Relaxed surfaces of LuHgIn (P63mc)

Miller indices refer to the conventional cell with roughly a = 4.7 Å, c = 7.3 Å. A slab's termination, or an adsorbate's site, needn't be the most stable one. Unless it was free, the lattice is the bulk crystal's, which may come from another functional.

A (10-12) slab (10 Hg, 10 In and 10 Lu atoms), relaxed in PBEsol with the first 8 atoms held:
30
Lattice="4.7146 0 0 0 10.902 0 0 0 27.4603" pbc="T T F"
In 2.357 7.13 11.725
Hg 2.357 4.65 13.03
In 0 10.542 13.528
Lu 2.357 1.721 13.827
Lu 0 7.172 13.827
Hg 2.357 9.082 13.932
In 0 4.072 14.43
Hg 0 1.592 15.735
In 0 6.001 7.847
Hg 2.357 0.822 8.075
Lu 0 2.616 8.523
Lu 2.357 7.95 8.49
In 0 10.242 8.768
Hg 2.357 4.815 8.887
Hg 0 7.854 10.365
In 2.357 2.704 10.812
Lu 0 4.839 11.106
Lu 2.357 10.219 11.122
Hg 0 1.207 11.184
In 2.357 7.469 16.24
Lu 2.357 4.035 16.535
Lu 0 9.531 16.507
Hg 0 5.962 16.737
In 2.357 0.872 17.052
Hg 2.357 9.44 18.636
Lu 0 0.913 19.101
Lu 2.357 6.276 19.081
In 0 4.276 19.161
Hg 2.357 2.756 19.363
In 0 8.19 19.551

A (10-12) slab (20 Hg, 20 In and 20 Lu atoms), relaxed in PBEsol with the first 22 atoms held:
60
Lattice="9.4291 0 0 0 10.902 0 0 0 28.7655" pbc="T T F"
In 0 10.542 12.129
In 4.715 10.542 12.129
Lu 2.357 1.721 12.427
Lu 7.072 1.721 12.427
Lu 0 7.172 12.427
Lu 4.715 7.172 12.427
Hg 2.357 9.082 12.532
Hg 7.072 9.082 12.532
In 0 4.072 13.03
In 4.715 4.072 13.03
Hg 0 1.592 14.335
Hg 4.715 1.592 14.335
In 2.357 7.484 14.834
In 7.072 7.484 14.834
Lu 2.357 4.114 15.132
Lu 7.072 4.114 15.132
Lu 0 9.565 15.132
Lu 4.715 9.565 15.132
Hg 0 6.024 15.237
Hg 4.715 6.024 15.237
In 2.357 1.013 15.735
In 7.072 1.013 15.735
In 9.425 0.961 7.874
In 2.313 2.892 9.027
In 7.115 2.888 9.032
Hg 0.001 8.651 9.432
Hg 4.711 8.69 9.373
Lu 4.717 4.854 9.8
Lu 9.425 4.97 9.788
Lu 2.356 10.468 9.796
Lu 7.072 10.462 9.796
In 2.379 7.196 10.077
In 7.047 7.197 10.067
Hg 4.713 1.78 10.204
Hg 0.002 2.06 10.617
Hg 2.357 4.834 11.695
Hg 7.071 4.838 11.694
Hg 7.07 9.461 17.041
Hg 2.36 9.438 17.068
In 0.034 4.415 17.537
In 4.68 4.424 17.549
Lu 4.733 0.978 17.83
Lu 9.409 0.977 17.841
Lu 7.073 6.472 17.786
Lu 2.354 6.449 17.895
Hg 7.07 2.97 18.005
Hg 2.356 2.811 18.093
In 4.737 8.649 18.378
In 9.408 8.653 18.369
Hg 0.235 6.312 20.071
Hg 4.446 6.308 20.087
In 7.072 1.38 20.434
Lu 0.18 3.315 20.37
Lu 4.529 3.305 20.377
Lu 2.357 8.829 20.368
Lu 7.071 8.758 20.383
Hg 4.732 10.685 20.607
Hg 9.406 10.674 20.614
In 7.057 5.121 20.728
In 2.351 1.28 20.82

A (0001) slab (4 Hg, 4 In and 4 Lu atoms), relaxed in PBEsol with the first 6 atoms held:
12
Lattice="4.7146 0 0 -2.3573 4.0829 0 0 0 28.084" pbc="T T F"
Lu 0 0 11.231
Hg 2.357 1.361 12.576
In 0 2.722 13.241
Lu 0 0 14.843
Hg 0 2.722 16.187
In 2.357 1.361 16.853
Lu 0 0 7.803
Hg 0 2.722 8.597
In 2.357 1.361 9.598
Lu 0 0 18.523
Hg 2.357 1.361 19.809
In 0 2.722 20.231

A (10-13) slab (10 Hg, 10 In and 10 Lu atoms), relaxed in PBEsol with the first 12 atoms held:
30
Lattice="4.7146 0 0 2.3573 14.2199 0 0 0 25.264" pbc="T T F"
In 4.715 9.374 10.958
Lu 4.715 12.532 10.955
In 2.357 1.678 11.304
Hg 4.715 0.168 11.422
Hg 4.715 6.692 11.768
Lu 4.715 3.664 11.992
In 2.357 5.857 13.032
Lu 2.357 9.015 13.029
In 2.357 12.381 13.378
Hg 4.715 10.871 13.496
Hg 2.357 3.175 13.842
Lu 2.357 0.147 14.066
Lu 4.715 10.992 8.103
Hg 2.357 0.317 8.252
In 2.357 12.928 8.774
In 4.715 5.39 8.937
Lu 4.715 1.996 9.021
Hg 2.357 10.025 9.419
Hg 2.357 4.033 9.735
Lu 2.357 7.145 9.925
In 4.715 2.271 15.029
Lu 4.715 5.513 15.158
Hg 2.357 7.347 15.627
In 4.715 8.847 15.668
Lu 2.357 10.74 15.964
Hg 2.357 13.877 16.105
In 4.715 12.471 16.847
Lu 2.357 1.754 17.053
In 2.357 4.974 17.276
Hg 4.715 3.501 17.703

A (11-20) slab (10 Hg, 10 In and 10 Lu atoms), relaxed in PBEsol:
30
Lattice="7.223 0 0 0 8.1659 0 0 0 24.6691" pbc="T T F"
In 1.596 2.647 7.22
In 5.208 5.519 7.22
Hg 5.435 2.575 7.4
Hg 1.824 5.591 7.4
Lu 3.532 0.106 7.724
Lu 7.143 8.06 7.724
Lu 3.557 3.962 9.76
Lu 7.169 4.204 9.76
Hg 1.419 1.447 9.902
Hg 5.031 6.718 9.902
In 5.612 1.374 10.048
In 2.001 6.792 10.048
Lu 3.63 0.029 12.335
In 1.945 2.719 12.335
Hg 4.855 2.793 12.335
Hg 1.244 5.373 12.335
In 5.556 5.446 12.335
Lu 0.019 8.137 12.335
In 5.612 1.374 14.621
In 2.001 6.792 14.621
Hg 1.419 1.447 14.767
Hg 5.031 6.718 14.767
Lu 3.557 3.962 14.909
Lu 7.169 4.204 14.909
Lu 3.532 0.106 16.945
Lu 7.143 8.06 16.945
Hg 5.435 2.575 17.269
Hg 1.824 5.591 17.269
In 1.596 2.647 17.449
In 5.208 5.519 17.449

A (20-23) slab (14 Hg, 14 In and 14 Lu atoms), relaxed in PBEsol with the first 16 atoms held:
42
Lattice="4.7146 0 0 2.3573 18.9399 0 0 0 26.0506" pbc="T T F"
Hg 4.715 2.012 10.994
Lu 2.357 0.107 11.162
In 4.715 11.549 11.943
Lu 2.357 13.651 11.941
In 4.715 16.064 12.202
Hg 2.357 5.647 12.291
Hg 2.357 10.162 12.551
Lu 4.715 8.256 12.719
In 4.715 0.759 13.5
Lu 2.357 2.861 13.498
In 4.715 5.274 13.759
Hg 4.715 13.797 13.848
Hg 4.715 18.312 14.108
Lu 2.357 16.406 14.276
In 2.357 8.909 15.057
Lu 4.715 11.011 15.055
Hg 2.357 1.211 7.983
Lu 4.715 3.052 8.177
Hg 2.357 5.439 8.228
In 2.357 14.41 8.545
Lu 4.715 16.439 8.885
In 2.357 18.733 8.854
Hg 4.715 9.318 9.537
Lu 2.357 11.147 9.661
Hg 4.715 13.347 9.716
Lu 4.715 5.666 10.327
In 2.357 3.42 10.395
In 2.357 7.899 10.398
Hg 2.357 16.583 10.774
In 2.357 13.299 15.291
Hg 4.715 3.158 15.673
Hg 4.715 7.515 15.724
Lu 2.357 5.419 15.838
Lu 2.357 18.915 16.52
In 2.357 1.931 16.666
In 4.715 16.926 16.729
Hg 2.357 11.126 17.145
Lu 4.715 13.62 17.313
Hg 2.357 15.479 17.296
Lu 2.357 7.956 17.977
In 4.715 5.732 18.06
In 4.715 9.936 18.207
